Relaxed structures from a DFT study of TiCp adsorbed on Al-terminated Al3Ti(110)

They can include metastable forms and reference structures, such as a clean host or a free molecule. Learned potentials proposed many of the starting structures, and made any amorphous part.

A slab (Al66C5H5Ti19, net moment 0.6 μB), relaxed in rev-vdW-DF2 with the first 48 atoms held:
95
Lattice="10.842 0 0 -2.7105 12.9145 0 0 0 25" pbc="T T F"
Al 1.355 2.152 6
Al 4.066 2.152 6
Al 6.776 2.152 6
Al 9.487 2.152 6
Al -1.355 6.457 6
Al 1.355 6.457 6
Al 4.066 6.457 6
Al 6.776 6.457 6
Al -1.355 10.762 6
Al 1.355 10.762 6
Al 4.066 10.762 6
Al 6.776 10.762 6
Al 0 0 7.355
Ti 2.711 0 7.355
Al 5.421 0 7.355
Ti 8.132 0 7.355
Ti 0 4.305 7.355
Al 2.71 4.305 7.355
Ti 5.421 4.305 7.355
Al 8.132 4.305 7.355
Al 0 8.61 7.355
Ti 2.711 8.61 7.355
Al 5.421 8.61 7.355
Ti 8.131 8.61 7.355
Al 1.355 2.152 8.71
Al 4.066 2.152 8.71
Al 6.776 2.152 8.71
Al 9.487 2.152 8.71
Al -1.355 6.457 8.71
Al 1.355 6.457 8.71
Al 4.066 6.457 8.71
Al 6.776 6.457 8.71
Al -1.355 10.762 8.71
Al 1.355 10.762 8.71
Al 4.066 10.762 8.71
Al 6.776 10.762 8.71
Ti 0 0 10.066
Al 2.711 0 10.066
Ti 5.421 0 10.066
Al 8.132 0 10.066
Al 0 4.305 10.066
Ti 2.71 4.305 10.066
Al 5.421 4.305 10.066
Ti 8.132 4.305 10.066
Ti 0 8.61 10.066
Al 2.711 8.61 10.066
Ti 5.421 8.61 10.066
Al 8.131 8.61 10.066
Al 1.349 2.131 11.425
Al 4.072 2.133 11.426
Al 6.778 2.152 11.402
Al 9.484 2.152 11.404
Al 1.349 6.477 11.425
Al 4.071 6.478 11.427
Al 6.778 6.458 11.404
Al 9.484 6.457 11.402
Al -1.356 10.762 11.406
Al 1.355 10.762 11.401
Al 4.066 10.763 11.406
Al 6.776 10.762 11.411
Al 2.71 4.305 12.701
Ti 0.019 4.306 12.818
Ti 5.401 4.303 12.818
Ti 2.71 8.628 12.762
Ti 8.131 8.612 12.782
Ti 0 12.897 12.763
Ti 5.42 12.913 12.782
Al 0.009 0.008 12.976
Al 5.412 0.012 12.977
Al 8.131 4.305 12.96
Al 0.008 8.599 12.977
Al 5.411 8.601 12.976
Al 6.782 2.143 14.047
Al 9.485 2.143 14.049
Al 6.778 6.467 14.048
Al 9.482 6.468 14.048
Al 1.377 2.175 14.107
Al 4.043 2.175 14.109
Al 1.378 6.434 14.107
Al 4.045 6.434 14.112
Al -1.36 10.762 14.059
Al 1.355 10.763 14.054
Al 4.069 10.762 14.059
Al 6.776 10.762 14.065
Ti 2.704 4.301 15.348
C 2.121 3.198 17.344
H 0.366 4.585 17.313
H 1.655 2.216 17.354
H 4.314 2.716 17.397
C 3.523 3.461 17.364
C 1.444 4.446 17.357
C 3.702 4.874 17.39
H 4.654 5.397 17.418
C 2.414 5.48 17.387
H 2.212 6.548 17.412

A slab (Al66C5H5Ti19, net moment 1.2 μB), relaxed in rev-vdW-DF2 with the first 48 atoms held:
95
Lattice="10.842 0 0 -2.7105 12.9145 0 0 0 25" pbc="T T F"
Al 1.355 2.152 6
Al 4.066 2.152 6
Al 6.776 2.152 6
Al 9.487 2.152 6
Al -1.355 6.457 6
Al 1.355 6.457 6
Al 4.066 6.457 6
Al 6.776 6.457 6
Al -1.355 10.762 6
Al 1.355 10.762 6
Al 4.066 10.762 6
Al 6.776 10.762 6
Al 0 0 7.355
Ti 2.711 0 7.355
Al 5.421 0 7.355
Ti 8.132 0 7.355
Ti 0 4.305 7.355
Al 2.71 4.305 7.355
Ti 5.421 4.305 7.355
Al 8.132 4.305 7.355
Al 0 8.61 7.355
Ti 2.711 8.61 7.355
Al 5.421 8.61 7.355
Ti 8.131 8.61 7.355
Al 1.355 2.152 8.71
Al 4.066 2.152 8.71
Al 6.776 2.152 8.71
Al 9.487 2.152 8.71
Al -1.355 6.457 8.71
Al 1.355 6.457 8.71
Al 4.066 6.457 8.71
Al 6.776 6.457 8.71
Al -1.355 10.762 8.71
Al 1.355 10.762 8.71
Al 4.066 10.762 8.71
Al 6.776 10.762 8.71
Ti 0 0 10.066
Al 2.711 0 10.066
Ti 5.421 0 10.066
Al 8.132 0 10.066
Al 0 4.305 10.066
Ti 2.71 4.305 10.066
Al 5.421 4.305 10.066
Ti 8.132 4.305 10.066
Ti 0 8.61 10.066
Al 2.711 8.61 10.066
Ti 5.421 8.61 10.066
Al 8.131 8.61 10.066
Al 1.361 2.154 11.406
Al 4.061 2.153 11.405
Al 6.775 2.168 11.412
Al 9.488 2.168 11.41
Al -1.356 6.457 11.409
Al 1.355 6.457 11.41
Al 4.067 6.457 11.409
Al 6.777 6.457 11.409
Al 4.065 10.747 11.412
Al 6.777 10.747 11.412
Al -1.35 10.762 11.406
Al 1.35 10.761 11.406
Ti 8.132 0.002 12.663
Ti 2.711 0 12.797
Ti -0.001 4.298 12.787
Ti 5.423 4.296 12.787
Ti 2.713 8.617 12.788
Ti 8.131 8.618 12.786
Al 5.426 0 12.977
Al 10.838 -0.001 12.979
Al 2.712 4.319 12.955
Al 8.132 4.307 12.966
Al 0 8.594 12.954
Al 5.422 8.606 12.962
Al 1.367 2.164 14.062
Al 4.056 2.163 14.061
Al 6.764 2.186 14.108
Al 9.503 2.19 14.106
Al 1.356 6.457 14.068
Al 4.069 6.46 14.065
Al 6.777 6.457 14.064
Al 9.485 6.454 14.065
Al -1.344 10.75 14.061
Al 4.054 10.727 14.109
Al 6.792 10.723 14.107
Al 1.346 10.75 14.062
Ti 8.145 0.001 15.263
C 7.411 0.96 17.267
C 8.841 1.019 17.26
H 6.736 1.811 17.307
H 9.444 1.922 17.291
C 5.507 11.717 17.329
H 3.304 12.121 17.324
H 7.667 12.302 17.288
C 4.323 12.502 17.307
C 6.62 12.598 17.295
H 5.553 10.632 17.369

A slab (Al66C5H5Ti19, net moment 1.2 μB), relaxed in rev-vdW-DF2 with the first 48 atoms held:
95
Lattice="10.842 0 0 -2.7105 12.9145 0 0 0 25" pbc="T T F"
Al 1.355 2.152 6
Al 4.066 2.152 6
Al 6.776 2.152 6
Al 9.487 2.152 6
Al -1.355 6.457 6
Al 1.355 6.457 6
Al 4.066 6.457 6
Al 6.776 6.457 6
Al -1.355 10.762 6
Al 1.355 10.762 6
Al 4.066 10.762 6
Al 6.776 10.762 6
Al 0 0 7.355
Ti 2.711 0 7.355
Al 5.421 0 7.355
Ti 8.132 0 7.355
Ti 0 4.305 7.355
Al 2.71 4.305 7.355
Ti 5.421 4.305 7.355
Al 8.132 4.305 7.355
Al 0 8.61 7.355
Ti 2.711 8.61 7.355
Al 5.421 8.61 7.355
Ti 8.131 8.61 7.355
Al 1.355 2.152 8.71
Al 4.066 2.152 8.71
Al 6.776 2.152 8.71
Al 9.487 2.152 8.71
Al -1.355 6.457 8.71
Al 1.355 6.457 8.71
Al 4.066 6.457 8.71
Al 6.776 6.457 8.71
Al -1.355 10.762 8.71
Al 1.355 10.762 8.71
Al 4.066 10.762 8.71
Al 6.776 10.762 8.71
Ti 0 0 10.066
Al 2.711 0 10.066
Ti 5.421 0 10.066
Al 8.132 0 10.066
Al 0 4.305 10.066
Ti 2.71 4.305 10.066
Al 5.421 4.305 10.066
Ti 8.132 4.305 10.066
Ti 0 8.61 10.066
Al 2.711 8.61 10.066
Ti 5.421 8.61 10.066
Al 8.131 8.61 10.066
Al 1.357 2.137 11.412
Al 9.486 2.137 11.411
Al 4.071 2.151 11.405
Al 6.772 2.151 11.406
Al -1.356 6.473 11.412
Al 1.356 6.473 11.411
Al 4.071 6.459 11.406
Al 6.772 6.458 11.406
Al -1.355 10.762 11.409
Al 1.354 10.762 11.409
Al 4.065 10.762 11.41
Al 6.777 10.762 11.409
Ti 0.001 4.305 12.663
Ti 2.708 0.009 12.787
Ti 8.132 0.006 12.786
Ti 5.421 4.305 12.797
Ti 2.708 8.601 12.788
Ti 8.132 8.602 12.786
Al 2.707 4.304 12.974
Al 8.137 4.305 12.983
Al -0.001 8.612 12.964
Al 5.421 8.624 12.955
Al -2.711 12.911 12.963
Al 2.709 12.9 12.954
Al 1.366 2.121 14.107
Al 4.075 2.141 14.06
Al 6.764 2.14 14.063
Al 9.47 2.11 14.107
Al 1.366 6.488 14.108
Al 4.075 6.468 14.061
Al 6.765 6.469 14.062
Al 9.47 6.498 14.108
Al -1.356 10.762 14.064
Al 1.351 10.759 14.065
Al 4.064 10.762 14.068
Al 6.778 10.765 14.065
Ti -0.025 4.304 15.263
H 10.188 2.085 17.338
H 1.874 3.046 17.311
C -0.369 3.134 17.304
C 0.964 3.64 17.282
H 8.497 4.184 17.291
C 9.585 4.24 17.306
C 0.892 5.064 17.275
C -0.487 5.433 17.292
H 1.737 5.748 17.311
H -0.878 6.447 17.327

A slab (Al66C5H5Ti19, net moment 0.6 μB), relaxed in rev-vdW-DF2 with the first 48 atoms held:
95
Lattice="10.842 0 0 -2.7105 12.9145 0 0 0 25" pbc="T T F"
Al 1.355 2.152 6
Al 4.066 2.152 6
Al 6.776 2.152 6
Al 9.487 2.152 6
Al -1.355 6.457 6
Al 1.355 6.457 6
Al 4.066 6.457 6
Al 6.776 6.457 6
Al -1.355 10.762 6
Al 1.355 10.762 6
Al 4.066 10.762 6
Al 6.776 10.762 6
Al 0 0 7.355
Ti 2.711 0 7.355
Al 5.421 0 7.355
Ti 8.132 0 7.355
Ti 0 4.305 7.355
Al 2.71 4.305 7.355
Ti 5.421 4.305 7.355
Al 8.132 4.305 7.355
Al 0 8.61 7.355
Ti 2.711 8.61 7.355
Al 5.421 8.61 7.355
Ti 8.131 8.61 7.355
Al 1.355 2.152 8.71
Al 4.066 2.152 8.71
Al 6.776 2.152 8.71
Al 9.487 2.152 8.71
Al -1.355 6.457 8.71
Al 1.355 6.457 8.71
Al 4.066 6.457 8.71
Al 6.776 6.457 8.71
Al -1.355 10.762 8.71
Al 1.355 10.762 8.71
Al 4.066 10.762 8.71
Al 6.776 10.762 8.71
Ti 0 0 10.066
Al 2.711 0 10.066
Ti 5.421 0 10.066
Al 8.132 0 10.066
Al 0 4.305 10.066
Ti 2.71 4.305 10.066
Al 5.421 4.305 10.066
Ti 8.132 4.305 10.066
Ti 0 8.61 10.066
Al 2.711 8.61 10.066
Ti 5.421 8.61 10.066
Al 8.131 8.61 10.066
Al 1.353 2.153 11.402
Al 4.059 2.172 11.426
Al 6.782 2.174 11.426
Al 9.489 2.153 11.404
Al -1.355 6.457 11.411
Al 1.355 6.457 11.406
Al 4.066 6.457 11.401
Al 6.777 6.457 11.406
Al 1.349 10.741 11.427
Al 4.072 10.742 11.425
Al -1.358 10.761 11.404
Al 6.778 10.762 11.402
Al 5.421 0 12.701
Ti 2.729 0.002 12.818
Ti 0 4.307 12.782
Ti 5.42 4.323 12.763
Ti 2.711 8.591 12.762
Ti 8.131 8.608 12.782
Ti 5.401 12.913 12.818
Al -0.001 0 12.959
Al 2.719 4.293 12.978
Al 8.122 4.296 12.976
Al 0.01 8.618 12.976
Al 5.412 8.621 12.976
Al 1.349 2.161 14.047
Al 9.488 2.161 14.049
Al -1.358 10.752 14.048
Al 6.781 10.752 14.048
Al 4.088 2.13 14.109
Al 6.754 2.131 14.108
Al -1.355 6.457 14.065
Al 1.351 6.458 14.059
Al 4.066 6.457 14.054
Al 6.78 6.457 14.059
Al 1.376 10.786 14.111
Al 4.042 10.785 14.108
Ti 5.428 0.004 15.348
C 5.975 1.116 17.35
H 5.041 12.67 17.334
C 4.577 0.832 17.357
H 3.775 1.565 17.383
H 6.426 2.105 17.363
H 3.224 10.679 17.415
C 3.006 11.743 17.389
H 0.764 11.793 17.401
C 1.709 12.331 17.38
C 3.961 12.793 17.368
